Relaxed surfaces of BiSbS3 (Pnma)

Miller indices refer to the conventional cell with roughly a = 11.3 Å, b = 3.9 Å, c = 11.1 Å. A slab's termination, or an adsorbate's site, needn't be the most stable one. Unless it was free, the lattice is the bulk crystal's, which may come from another functional.

A (100) slab (4 Bi, 12 S and 4 Sb atoms), relaxed in r2SCAN+rVV10:
20
Lattice="3.9335 0 0 0 11.1322 0 0 0 24.8137" pbc="T T F"
S 2.95 9.063 7.144
Sb 0.983 10.636 7.825
S 0.983 6.162 8.045
S 2.95 1.462 9.009
Bi 2.95 7.356 9.313
Bi 0.983 3.664 9.76
S 0.983 9.78 10.101
S 2.95 4.945 10.995
Sb 2.95 0.464 11.261
S 0.983 2.13 11.955
S 2.95 7.697 12.859
Sb 0.983 6.03 13.553
S 0.983 10.511 13.819
S 2.95 4.214 14.713
Bi 2.95 9.23 15.054
Bi 0.983 1.79 15.5
S 0.983 7.029 15.805
S 2.95 0.596 16.769
Sb 2.95 5.07 16.989
S 0.983 3.497 17.67

A (011) slab (12 Bi, 36 S and 12 Sb atoms), relaxed in r2SCAN+rVV10:
60
Lattice="11.3302 0 0 0 11.8067 0 0 0 24.6531" pbc="T T F"
S 6.326 2.837 7.136
S 10.669 8.74 7.136
S 9.831 2.129 7.527
S 7.164 8.032 7.527
Sb 4.11 2.059 7.913
Sb 1.555 7.962 7.913
S 8.895 5.419 8.312
S 8.1 11.322 8.312
Bi 6.156 5.568 8.424
Bi 10.84 11.471 8.424
S 3.381 4.26 8.816
S 2.284 10.163 8.816
Bi 11.183 3.776 8.935
Bi 5.813 9.68 8.935
Sb 7.628 1.799 9.128
Sb 9.367 7.702 9.128
S 1.232 1.557 9.721
S 4.433 7.46 9.721
S 5.153 0.996 9.844
S 0.513 6.899 9.844
S 6.275 4.37 10.895
S 10.72 10.273 10.895
S 9.924 3.514 11.181
S 7.071 9.417 11.181
Sb 3.916 3.623 11.289
Sb 1.749 9.527 11.289
Bi 0.118 1.161 12.062
Bi 5.547 7.064 12.062
S 8.043 0.882 12.159
S 8.952 6.785 12.159
S 3.287 5.671 12.494
S 2.378 11.574 12.494
Bi 11.212 5.392 12.591
Bi 5.783 11.295 12.591
Sb 7.414 2.929 13.364
Sb 9.581 8.832 13.364
S 1.406 3.038 13.472
S 4.259 8.942 13.472
S 5.055 2.182 13.758
S 0.61 8.086 13.758
S 6.178 5.556 14.809
S 10.818 11.46 14.809
S 10.098 4.995 14.932
S 6.897 10.899 14.932
Sb 3.702 4.753 15.525
Sb 1.963 10.657 15.525
Bi 0.147 2.776 15.718
Bi 5.518 8.679 15.718
S 7.949 2.293 15.837
S 9.046 8.196 15.837
Bi 5.175 0.985 16.229
Bi 0.491 6.888 16.229
S 2.435 1.133 16.342
S 3.23 7.037 16.342
Sb 7.22 4.494 16.74
Sb 9.775 10.397 16.74
S 1.499 4.424 17.126
S 4.166 10.327 17.126
S 5.004 3.716 17.517
S 0.661 9.619 17.517

A (113) slab (20 Bi, 60 S and 20 Sb atoms), relaxed in r2SCAN+rVV10 with the first 37 atoms held:
100
Lattice="11.9936 0 0 -3.8702 15.7544 0 0 0 27.946" pbc="T T F"
Sb 8.78 6.646 11.604
S -0.152 5.134 11.676
S 8.725 9.283 11.883
S 2.984 0.473 11.991
S 11.583 1.632 12.109
Sb -3.046 15.04 12.119
Sb 0.849 13.883 12.245
S 2.084 11.537 12.255
S -1.311 12.696 12.373
S 4.941 3.886 12.481
S 1.825 8.035 12.688
Sb 4.886 6.523 12.76
Bi -0.042 9.911 12.839
Bi 5.31 12.494 12.882
S 5.331 9.402 13.042
S 6.49 0.829 13.358
S 5.887 14.97 13.632
S 7.046 6.396 13.948
Bi 7.067 3.305 14.108
Bi 0.425 5.887 14.151
Sb 7.49 9.276 14.229
S -1.442 7.763 14.302
S 7.435 11.912 14.508
S 1.694 3.102 14.617
Sb -0.466 1.915 14.745
S 10.293 4.262 14.735
Sb 3.429 0.758 14.87
S 0.794 14.166 14.881
S -2.601 15.326 14.998
S 3.651 6.515 15.107
S 0.535 10.665 15.314
Sb 3.596 9.152 15.386
Bi -1.332 12.54 15.465
Bi 4.02 15.123 15.508
S 4.041 12.031 15.668
S 5.2 3.458 15.983
S 8.467 1.845 16.258
S 3.505 14.435 7.239
Sb 7.319 1.048 7.592
S 7.859 4.183 7.824
Bi 7.989 7.259 8.048
S 4.926 11.363 8.182
S 8.253 9.801 8.278
S 9.523 1.172 8.671
Bi 5.529 13.72 8.756
S 1.403 2.614 9.004
Sb 9.797 3.693 9.158
Bi 2.855 0.464 9.296
S 10.076 6.681 9.347
S 0.334 13.581 9.433
S 3.311 8.954 9.579
S -3.095 14.769 9.566
Sb 2.188 11.124 9.674
S 6.101 1.27 9.843
S -0.096 10.065 9.799
Sb -1.576 12.176 9.847
Sb 6.113 3.853 10.021
Bi 6.382 10.088 10.007
S 3.228 5.531 10.177
Bi 1.406 7.284 10.226
S 6.64 6.821 10.287
S 3.856 13.973 10.783
S 7.119 12.418 11.001
S 8.306 3.728 11.246
Bi 1.884 3.54 11.312
Bi 8.447 0.586 11.582
S 5.723 8.996 16.718
Bi 5.868 5.87 16.816
Bi -0.777 8.548 16.799
S 9.271 10.374 16.867
S 6.158 14.606 17.119
Sb 6.319 12.028 17.189
Sb 2.294 3.273 17.321
S 0.49 5.756 17.265
S 3.44 0.984 17.428
S 9.051 6.946 17.374
Sb 10.051 4.586 17.62
S 0.059 2.152 17.702
S 2.35 9.187 17.707
Sb 2.558 12.048 17.695
S -0.719 13.164 17.967
Bi 6.787 2.134 18.204
Bi -2.629 14.975 18.189
S 2.776 14.695 18.256
S 7.494 4.52 18.703
S 4.231 6.121 18.785
Bi 4.549 8.704 19.03
S 4.506 11.712 19.132
Bi -2.399 11.107 19.321
S 7.799 12.941 19.303
Sb 4.952 14.787 19.389
Sb 0.929 5.991 19.69
S 8.863 1.431 19.759
S -0.848 8.485 19.789
Sb 8.972 7.404 19.899
S 7.578 9.429 19.891
S 2.195 3.729 20.04
S -1.202 4.897 20.175
Bi 0.138 2.166 20.316
S 1.608 0.055 20.558

A (101) slab (8 Bi, 24 S and 8 Sb atoms), relaxed in r2SCAN+rVV10:
40
Lattice="3.9335 0 0 0 15.8839 0 0 0 31.3349" pbc="T T F"
S 0.983 15.695 8.171
S 2.95 3.605 8.609
S 2.95 7.161 8.907
Bi 0.983 8.818 9.252
Bi 2.95 0.919 9.465
Sb 0.983 4.457 10.111
S 2.95 11.1 10.306
Sb 0.983 13.168 10.744
S 0.983 2.339 11.39
S 2.95 14.734 11.579
S 0.983 8.494 11.827
S 2.95 5.126 12.389
Sb 2.95 10.179 12.598
S 0.983 12.218 13.036
Sb 2.95 2.868 13.353
S 0.983 0.182 14.226
Bi 2.95 14.289 14.346
Bi 0.983 6.22 14.444
S 0.983 3.569 15.033
S 0.983 9.088 15.083
S 2.95 6.237 16.252
S 2.95 11.755 16.302
Bi 2.95 9.104 16.891
Bi 0.983 1.035 16.988
S 2.95 15.142 17.108
Sb 0.983 12.456 17.981
S 2.95 3.106 18.299
Sb 0.983 5.145 18.737
S 0.983 10.198 18.945
S 2.95 6.83 19.508
S 0.983 0.59 19.756
S 2.95 12.985 19.945
Sb 2.95 2.156 20.591
S 0.983 4.224 21.029
Sb 2.95 10.867 21.224
Bi 0.983 14.405 21.87
Bi 2.95 6.506 22.083
S 0.983 8.163 22.428
S 0.983 11.719 22.726
S 2.95 15.513 23.164

A (201) slab (12 Bi, 36 S and 12 Sb atoms), relaxed in r2SCAN+rVV10:
60
Lattice="3.9335 0 0 0 24.9816 0 0 0 29.3621" pbc="T T F"
S 2.95 24.22 7.274
Bi 0.983 11.552 8.191
S 2.95 9.859 8.314
Sb 0.983 16.129 8.34
S 2.95 13.955 8.523
S 2.95 17.847 8.501
S 0.983 3.663 8.568
Sb 2.95 22.438 8.808
Bi 0.983 0.833 8.87
S 2.95 6.578 9.051
S 0.983 23.32 10.239
Bi 2.95 4.191 10.281
Sb 0.983 7.754 10.335
S 2.95 1.202 10.625
S 0.983 19.927 10.585
S 0.983 11.932 10.76
S 0.983 15.855 10.779
Sb 2.95 13.773 10.969
Bi 2.95 18.296 11.22
S 0.983 5.903 11.98
S 2.95 8.888 12.286
Bi 0.983 21.503 13.131
Sb 0.983 1.021 13.351
S 2.95 23.83 13.542
S 2.95 2.788 13.554
S 0.983 13.533 13.705
S 2.95 19.815 13.699
Sb 2.95 6.979 13.837
Bi 0.983 10.539 13.959
S 2.95 16.481 14.147
S 0.983 8.145 15.215
Bi 2.95 14.087 15.404
Sb 0.983 17.646 15.525
S 0.983 4.811 15.663
S 2.95 11.093 15.657
S 0.983 0.796 15.82
S 0.983 21.838 15.809
Sb 2.95 23.605 16.011
Bi 2.95 3.122 16.231
S 0.983 15.738 17.076
S 2.95 18.723 17.382
Bi 0.983 6.33 18.142
Sb 0.983 10.853 18.394
S 2.95 8.771 18.583
S 2.95 12.694 18.602
S 0.983 23.424 18.737
S 2.95 4.698 18.777
Sb 2.95 16.872 19.028
S 2.95 1.306 19.124
Bi 0.983 20.435 19.081
S 0.983 18.047 20.311
Bi 2.95 23.792 20.492
Sb 0.983 2.188 20.554
S 0.983 10.67 20.839
S 2.95 20.962 20.794
S 0.983 6.779 20.861
Sb 2.95 8.496 21.023
S 0.983 14.766 21.048
Bi 2.95 13.073 21.171
S 0.983 0.405 22.088

A (212) slab (16 Bi, 48 S and 16 Sb atoms), relaxed in r2SCAN+rVV10 with the first 26 atoms held:
80
Lattice="13.6315 0 0 4.5402 13.0249 0 0 0 27.22" pbc="T T F"
S 11.339 7.349 11.607
S 10.805 3.815 11.938
Bi 3.579 4.369 11.918
Bi 7.794 4.252 12.508
S 14.198 4.805 12.488
S 13.665 1.272 12.819
Sb 5.884 8.267 13.233
S 3.439 2.105 13.289
S 8.518 9.54 13.326
S 13.66 11.824 13.261
Bi 11.529 10.253 13.408
Sb 11.564 5.539 13.532
S 3.388 7.406 13.486
Sb 11.169 1.497 13.688
S 10.254 12.655 13.734
Bi 15.744 9.808 13.812
S 5.663 4.931 13.931
S 5.125 10.52 13.894
S 13.614 8.237 13.959
Sb 7.759 11.793 13.987
S 9.069 5.764 14.401
S 8.535 2.23 14.732
Bi 1.308 2.784 14.712
Bi 5.524 2.667 15.302
S 11.928 3.221 15.282
S 15.935 12.712 15.613
S 4.625 4.031 7.262
Sb 2.415 4.466 8.126
S 8.346 4.271 8.238
Bi 6.149 5.364 8.912
S 13.056 5.264 9.15
S 2.896 6.264 9.696
Bi 10.039 5.531 9.828
S 2.292 2.722 10.026
S 11.568 0.295 10.699
S 5.695 3.527 10.664
S 10.848 10.969 10.652
Bi 13.977 11.99 10.681
Sb 13.5 3.029 10.783
Sb 13.968 6.754 10.796
S 5.718 8.869 10.835
Sb 8.295 9.869 10.779
S 8.006 1.174 10.939
S 7.375 12.049 11.007
Sb 5.75 0.277 11.213
S 7.979 6.459 11.155
S 15.935 9.795 11.236
Bi 4.468 11.352 11.334
S 1.139 0.619 16.105
S 11.532 10.379 16.156
Sb 8.654 0.326 16.412
Sb 3.549 6.539 16.386
Bi 9.434 8.83 16.371
S 14.722 5.756 16.516
S 8.096 11.245 16.452
Sb 9.179 4.106 16.557
S 6.425 8.024 16.558
Bi 13.459 8.298 16.61
S 3.422 3.456 16.662
S 11.349 6.763 16.754
S 16.469 8.956 16.818
Sb 5.69 10.429 16.973
S 6.699 4.264 17.156
Bi 12.456 1.483 17.259
S 6.277 0.734 17.563
S 9.674 1.759 18.08
Bi 3.131 1.426 18.269
S 9.265 9.107 18.925
Sb 14.587 4.963 19.037
S 8.804 5.532 19.029
S 3.955 6.507 19
Sb 6.75 2.577 19.12
S 12.237 4.368 19.146
Bi 6.994 7.8 19.107
S 0.98 2.347 19.233
Bi 11.021 6.691 19.332
Sb 16.368 8.579 19.329
S 5.82 10.251 19.365
S 14.069 7.741 19.502
S 4.534 2.801 20.012

A (212) slab (24 Bi, 72 S and 24 Sb atoms), relaxed in r2SCAN+rVV10 with the first 26 atoms held:
120
Lattice="13.6315 0 0 4.5402 13.0249 0 0 0 32.8087" pbc="T T F"
S 9.069 5.764 14.401
S 8.535 2.23 14.732
Bi 1.308 2.784 14.712
Bi 5.524 2.667 15.302
S 11.928 3.221 15.282
S 15.935 12.712 15.613
Sb 3.613 6.683 16.027
S 1.169 0.52 16.084
S 6.247 7.956 16.12
S 11.389 10.239 16.055
Bi 9.259 8.669 16.203
Sb 9.294 3.954 16.327
S 14.75 5.821 16.28
S 7.984 11.07 16.529
Sb 13.439 12.937 16.482
Bi 13.474 8.223 16.606
S 3.393 3.347 16.725
S 16.486 8.936 16.688
S 11.344 6.653 16.753
Sb 5.489 10.209 16.781
S 6.799 4.18 17.196
S 6.265 0.646 17.527
Bi 12.67 1.2 17.507
Bi 3.253 1.083 18.096
S 9.658 1.636 18.076
S 13.665 11.128 18.407
S 4.659 4.045 7.25
Sb 2.445 4.412 8.073
S 8.415 4.291 8.286
Bi 6.226 5.373 8.934
S 13.06 5.292 9.056
S 2.9 6.285 9.633
Bi 10.006 5.741 9.836
S 2.292 2.736 9.992
S 11.597 0.254 10.602
S 5.705 3.484 10.633
Sb 14.179 6.727 10.621
S 10.873 10.952 10.612
Sb 13.477 3.084 10.702
S 5.69 8.902 10.687
Bi 13.998 11.98 10.671
Sb 8.257 9.821 10.782
S 8.067 1.169 11.01
S 7.415 12.065 11.132
Sb 5.807 0.251 11.205
S 7.874 6.448 11.187
S 15.919 9.723 11.193
Bi 4.41 11.304 11.222
S 10.7 3.973 11.733
S 11.252 7.529 11.742
Bi 3.657 4.349 11.942
S 14.19 4.853 12.343
Bi 7.794 4.156 12.508
S 13.702 1.356 12.807
Sb 5.736 8.213 13.148
S 3.436 2.076 13.295
S 8.482 9.558 13.272
Bi 11.585 10.097 13.319
S 13.697 11.736 13.268
Sb 11.446 5.731 13.425
S 3.33 7.333 13.472
Sb 11.241 1.454 13.716
S 10.29 12.648 13.71
Bi 15.669 9.795 13.788
S 5.01 10.554 13.779
Sb 7.812 11.949 13.83
S 5.659 4.926 13.945
S 13.609 8.142 13.972
Sb 14.868 5.081 18.764
S 9.16 8.638 18.821
S 17.067 11.933 18.818
S 4.03 6.415 18.929
Bi 6.993 7.113 19.02
Sb 6.857 2.444 19.101
S 12.521 4.232 19.135
S 5.725 9.527 19.272
Sb 11.202 11.271 19.311
Bi 11.203 6.562 19.365
S 1.132 1.726 19.531
S 14.24 7.338 19.476
Sb 3.165 8.647 19.497
S 9.096 4.993 19.563
S 4.492 2.628 19.951
Bi 14.942 12.676 20.243
S 8.528 12.072 20.446
Bi 5.533 12.448 20.816
S 12.013 13.016 20.984
S 11.359 9.525 21.163
S 6.935 7.215 21.671
S 14.774 10.475 21.674
Bi 4.742 5.714 21.849
Sb 12.596 3.34 22.135
S 1.803 4.894 22.111
S 3.484 8.115 22.066
Sb 8.607 10.204 22.082
S 12.537 0.287 22.189
S 10.137 2.55 22.223
Bi 8.852 5.095 22.221
S 6.718 3.606 22.336
Sb 4.638 0.925 22.402
S 11.86 5.785 22.412
Sb 14.722 7.323 22.471
S 2.125 1.03 22.77
Bi 12.507 11.245 22.85
S 6.229 10.559 23.19
S 9.629 11.69 23.741
Bi 16.75 11.314 23.814
S 4.665 5.922 24.47
Sb 9.945 1.809 24.727
S 4.233 2.289 24.699
S 12.954 3.383 24.665
Bi 2.357 4.734 24.674
S 14.586 12.273 24.749
Sb 6.675 12.424 24.746
S 7.611 1.219 24.786
Bi 6.399 3.566 24.911
Sb 11.726 5.498 24.922
S 14.827 7.076 24.925
S 9.426 4.717 25.093
S 4.452 12.682 25.606

A (113) slab (20 Bi, 60 S and 20 Sb atoms), relaxed in r2SCAN+rVV10 with the first 38 atoms held:
100
Lattice="11.9936 0 0 -3.8702 15.7544 0 0 0 27.4633" pbc="T T F"
S 7.046 14.263 11.559
Bi 7.067 11.171 11.719
Sb 11.361 1.388 11.84
Bi 0.425 13.754 11.762
S -1.442 15.629 11.913
S -0.688 4.024 12.119
S 1.694 10.968 12.228
S -1.701 12.128 12.346
Sb -0.466 9.781 12.356
S 4.664 6.278 12.492
Sb 3.429 8.625 12.481
S 1.269 7.437 12.609
S 3.651 14.382 12.718
S 4.405 2.777 12.925
Sb 7.466 1.264 12.997
Bi 2.538 4.652 13.076
Bi 7.89 7.235 13.119
S 7.911 4.143 13.279
S 5.2 11.324 13.594
S 8.467 9.711 13.869
S 9.626 1.138 14.185
Bi 5.777 13.8 14.345
Bi 3.005 0.629 14.388
S 1.138 2.504 14.539
Sb 10.07 4.017 14.466
S 10.016 6.654 14.745
S 0.404 13.598 14.854
Sb -1.756 12.411 14.982
S -2.991 14.757 14.971
S 3.374 8.907 15.118
Sb 2.139 11.254 15.107
S -0.021 10.067 15.235
S 6.231 1.257 15.344
Sb 6.176 3.893 15.623
S 3.115 5.406 15.55
Bi 1.248 7.282 15.701
Bi 6.6 9.864 15.744
S 6.621 6.773 15.904
S 7.261 1.261 7.343
Sb 5.763 3.187 7.413
S 6.136 9.112 7.438
S 3.685 2.003 7.543
Sb 6.141 11.476 7.805
Bi 1.483 15.199 7.901
S 3.241 13.328 7.974
S 6.584 14.606 8.087
Bi 10.484 1.952 8.226
S 10.825 4.495 8.478
S 7.505 6.031 8.508
Bi 8.13 8.405 9.003
S 8.305 11.624 8.977
S -0.118 12.995 9.34
Bi 1.722 11.104 9.47
Sb -3.478 14.236 9.527
S 0.631 1.365 9.562
S 2.922 8.324 9.642
S -0.419 9.527 9.836
Sb 4.685 5.983 9.946
S 5.831 3.624 9.952
S 2.469 4.842 10.023
Sb 4.763 14.26 9.966
Sb 0.937 7.001 10.079
S 4.928 11.688 10.097
Bi 9.078 4.776 10.324
S 5.634 0.158 10.361
Bi 3.689 2.001 10.379
S 9.239 1.577 10.492
S 6.448 8.705 11.005
S 9.735 7.174 11.246
S 3.931 13.861 16.218
S 7.218 12.33 16.459
S 8.297 3.704 16.971
Bi 8.458 0.505 17.14
Bi 1.854 3.28 17.085
S -0.09 5.123 17.103
S 3.074 0.439 17.44
S 8.739 9.348 17.366
Sb 0.736 14.034 17.384
S -0.288 1.657 17.511
Sb 8.903 6.775 17.497
Sb -3.012 15.052 17.517
S 2.092 11.508 17.628
S -1.249 12.712 17.822
S 4.913 3.916 17.901
Sb 5.151 6.799 17.937
Bi -0.049 9.931 17.993
S 1.791 8.04 18.123
S 5.362 9.412 18.486
Bi 5.537 12.63 18.461
S 6.712 0.786 18.985
S 6.162 15.005 18.955
Bi 7.053 3.329 19.237
S 7.083 6.429 19.376
S -1.568 7.707 19.489
Bi 0.19 5.837 19.562
Sb 7.526 9.559 19.658
S 1.858 3.278 19.92
S 7.531 11.924 20.025
Sb -0.22 2.093 20.05
S 10.275 4.019 20.12

A (210) slab (16 Bi, 48 S and 16 Sb atoms), relaxed in r2SCAN+rVV10:
80
Lattice="11.1322 0 0 0 13.7936 0 0 0 27.3515" pbc="T T F"
S 6.232 3.001 7.714
S 10.466 9.897 7.714
Sb 9.948 5.015 8.234
Sb 6.75 11.912 8.234
Bi 3.779 2.115 8.258
S 9.769 2.58 8.313
S 7.751 6.045 8.309
Bi 1.787 9.011 8.258
S 6.929 9.477 8.313
S 8.947 12.942 8.309
S 2.19 3.982 9.111
S 3.376 10.879 9.111
S 1.461 0.413 9.194
S 4.105 7.31 9.194
Bi 7.457 1.682 9.543
Bi 9.242 8.579 9.543
Sb 6.113 5.226 10.124
Sb 10.585 12.123 10.124
Sb 0.556 2.41 10.305
Sb 5.01 9.307 10.305
S 10.639 5.483 10.532
S 6.059 12.38 10.532
S 4.762 1.862 10.567
S 0.804 8.759 10.567
Bi 2.239 6.578 11.251
Bi 3.327 13.475 11.251
S 7.644 3.625 11.397
S 9.054 10.521 11.397
S 9.785 0.225 11.558
S 6.913 7.122 11.558
S 2.055 1.583 12.61
S 4.206 4.978 12.588
S 3.511 8.48 12.61
S 1.36 11.875 12.588
Bi 9.316 5.358 12.843
Bi 7.382 12.255 12.843
Sb 0.263 0.052 13.59
S 0.705 6.462 13.589
Sb 5.303 6.949 13.59
S 4.861 13.359 13.589
Sb 5.829 2.691 13.761
S 10.427 3.178 13.763
Sb 10.869 9.587 13.761
S 6.271 10.074 13.763
Bi 1.816 4.282 14.509
Bi 3.75 11.178 14.509
S 7.621 1.159 14.741
S 9.077 8.056 14.741
S 6.926 4.661 14.763
S 9.772 11.558 14.763
S 4.219 2.518 15.794
S 1.347 9.415 15.794
S 3.488 6.015 15.954
S 2.078 12.912 15.954
Bi 8.894 3.062 16.101
Bi 7.805 9.958 16.101
S 10.328 0.881 16.784
S 0.493 4.157 16.819
S 6.37 7.778 16.784
S 5.073 11.053 16.819
Sb 6.122 0.332 17.046
Sb 10.576 7.229 17.046
Sb 5.019 4.414 17.227
Sb 0.547 11.31 17.227
Bi 1.89 1.061 17.809
Bi 3.676 7.957 17.809
S 7.028 2.33 18.158
S 8.942 5.658 18.241
S 9.671 9.226 18.158
S 7.757 12.555 18.241
S 4.203 0.163 19.039
S 3.381 3.595 19.042
S 1.363 7.06 19.039
S 2.185 10.491 19.042
Bi 9.345 0.628 19.094
Sb 1.184 4.625 19.118
Bi 7.353 7.525 19.094
Sb 4.382 11.522 19.118
S 4.9 6.639 19.637
S 0.666 13.536 19.637

A (210) slab (24 Bi, 72 S and 24 Sb atoms), relaxed in r2SCAN+rVV10:
120
Lattice="11.1322 0 0 0 13.7936 0 0 0 33.8135" pbc="T T F"
S 6.232 2.99 7.727
S 10.466 9.887 7.727
Sb 10.005 4.997 8.226
Sb 6.693 11.894 8.226
Bi 3.79 2.104 8.272
S 9.787 2.558 8.307
S 7.815 6.035 8.263
Bi 1.776 9 8.272
S 6.911 9.454 8.307
S 8.883 12.932 8.263
S 2.201 3.958 9.135
S 3.365 10.855 9.135
S 1.469 0.393 9.21
S 4.097 7.29 9.21
Bi 7.498 1.653 9.524
Bi 9.2 8.549 9.524
Sb 6.153 5.267 10.125
Sb 10.546 12.164 10.125
Sb 0.558 2.383 10.328
Sb 5.008 9.28 10.328
S 10.657 5.454 10.534
S 6.042 12.35 10.534
S 4.768 1.828 10.587
S 0.798 8.725 10.587
Bi 2.222 6.585 11.262
Bi 3.344 13.482 11.262
S 7.682 3.632 11.384
S 9.016 10.529 11.384
S 9.731 0.254 11.542
S 6.968 7.151 11.542
S 4.332 4.956 12.542
S 1.234 11.853 12.542
S 2.05 1.55 12.638
S 3.516 8.447 12.638
Bi 9.294 5.426 12.841
Bi 7.405 12.323 12.841
S 0.666 6.529 13.591
S 4.901 13.426 13.591
Sb 0.278 0.051 13.663
Sb 5.94 2.851 13.663
S 10.387 3.167 13.701
Sb 5.288 6.947 13.663
Sb 10.759 9.748 13.663
S 6.312 10.064 13.701
Bi 1.91 4.411 14.534
Bi 3.656 11.308 14.534
S 7.08 4.728 14.766
S 9.618 11.624 14.766
S 7.658 1.162 14.883
S 9.041 8.059 14.883
S 4.256 2.733 15.69
S 1.31 9.63 15.69
S 3.456 6.224 15.804
S 2.11 13.121 15.804
Bi 9.276 3.109 16.063
Bi 7.422 10.006 16.063
Sb 6.058 0.465 16.798
Sb 10.64 7.362 16.798
S 0.651 4.275 16.855
S 4.915 11.172 16.855
S 10.481 0.877 16.959
Sb 5.074 4.688 17.015
S 6.217 7.774 16.959
Sb 0.492 11.585 17.015
Bi 1.856 2.044 17.751
Bi 3.71 8.941 17.751
S 9.022 5.825 18.01
S 7.676 12.722 18.01
S 6.877 2.42 18.124
S 9.822 9.317 18.124
S 3.475 3.991 18.93
S 2.092 10.887 18.93
S 4.052 0.425 19.047
S 1.514 7.322 19.047
Bi 9.222 0.742 19.279
Bi 7.476 7.638 19.279
S 0.746 1.986 20.113
S 4.82 8.882 20.113
Sb 5.193 2.301 20.151
Sb 10.854 5.102 20.151
S 6.232 5.521 20.223
Sb 0.374 9.198 20.151
Sb 5.844 11.999 20.151
S 10.467 12.417 20.223
Bi 3.728 6.623 20.973
Bi 1.838 13.52 20.973
S 9.082 3.603 21.175
S 7.617 10.5 21.175
S 6.8 0.197 21.271
S 9.898 7.094 21.271
S 1.401 4.899 22.271
S 4.165 11.796 22.271
S 3.45 1.521 22.429
S 2.116 8.418 22.429
Bi 7.788 5.464 22.552
Bi 8.911 12.361 22.552
S 6.365 3.325 23.227
S 10.334 10.221 23.227
S 5.09 6.596 23.28
S 0.476 13.493 23.28
Sb 10.574 2.769 23.486
Sb 6.125 9.666 23.486
Sb 0.587 6.782 23.688
Sb 4.979 13.679 23.688
Bi 3.634 3.5 24.289
Bi 1.932 10.397 24.289
S 9.663 4.76 24.603
S 7.035 11.656 24.603
S 8.931 1.195 24.679
S 7.767 8.092 24.679
S 1.345 2.595 25.507
Bi 7.342 3.049 25.542
S 4.221 9.492 25.507
Bi 9.356 9.946 25.542
Sb 1.127 0.156 25.587
S 2.249 6.014 25.551
Sb 4.439 7.053 25.587
S 3.317 12.911 25.551
S 4.9 2.162 26.087
S 0.666 9.059 26.087

A (001) slab (4 Bi, 12 S and 4 Sb atoms), relaxed in r2SCAN+rVV10:
20
Lattice="3.9335 0 0 0 11.3302 0 0 0 24.6861" pbc="T T F"
S 2.95 10.322 7.096
Sb 2.95 4.233 7.492
S 2.95 6.393 8.416
Bi 0.983 11.076 8.583
S 0.983 3.303 8.854
S 0.983 8.982 10.221
Bi 0.983 5.784 10.537
S 2.95 0.601 11.005
S 2.95 4.265 11.635
Sb 2.95 9.653 11.965
Sb 0.983 1.677 12.721
S 0.983 7.065 13.051
S 0.983 10.729 13.681
Bi 2.95 5.546 14.149
S 2.95 2.348 14.465
S 2.95 8.027 15.832
Bi 2.95 0.254 16.104
S 0.983 4.937 16.27
Sb 0.983 7.098 17.194
S 0.983 1.008 17.59

A (301) slab (12 Bi, 36 S and 12 Sb atoms), relaxed in r2SCAN+rVV10 with the first 28 atoms held:
60
Lattice="3.9335 0 0 0 35.2663 0 0 0 27.4145" pbc="T T F"
Bi 0.983 12.177 11.403
Sb 2.95 25.374 11.614
S 0.983 23.596 11.67
Sb 2.95 8.599 11.905
Sb 0.983 19.388 11.933
Sb 0.983 2.612 12.224
S 2.95 4.39 12.168
Bi 2.95 15.809 12.435
Bi 0.983 33.382 12.614
S 2.95 0.504 12.727
S 0.983 9.975 13.031
S 2.95 12.915 13.019
S 2.95 31.812 13.447
S 2.95 20.755 13.615
S 0.983 17.773 13.799
S 0.983 6.716 13.967
S 0.983 25.613 14.396
S 2.95 28.553 14.383
S 0.983 2.758 14.688
Bi 2.95 5.147 14.8
Bi 0.983 22.719 14.979
Sb 2.95 0.649 15.19
S 0.983 34.138 15.247
Sb 2.95 19.141 15.481
Sb 0.983 29.93 15.51
S 2.95 14.933 15.744
Sb 0.983 13.155 15.801
Bi 2.95 26.351 16.012
S 2.95 7.074 7.306
Sb 0.983 8.475 8.343
S 2.95 29.131 8.561
Sb 0.983 27.388 8.7
S 0.983 3.369 8.918
Bi 0.983 22.805 9.172
S 2.95 25.267 9.169
Bi 2.95 5.052 9.313
S 2.95 21.171 9.573
S 2.95 10.1 9.969
S 0.983 31.583 10.346
S 0.983 7.135 10.384
S 0.983 15.015 10.823
S 2.95 17.991 10.853
S 0.983 27.499 11.139
Bi 2.95 29.978 11.128
Bi 0.983 8.55 16.286
S 2.95 11.029 16.275
S 0.983 20.537 16.561
S 2.95 23.513 16.591
S 2.95 31.394 17.03
S 2.95 6.946 17.069
S 0.983 28.428 17.446
S 0.983 17.357 17.842
Bi 0.983 33.476 18.102
S 0.983 13.262 18.245
Bi 2.95 15.723 18.243
S 2.95 35.16 18.496
Sb 2.95 11.141 18.715
S 0.983 9.397 18.853
Sb 2.95 30.053 19.072
S 0.983 31.455 20.108
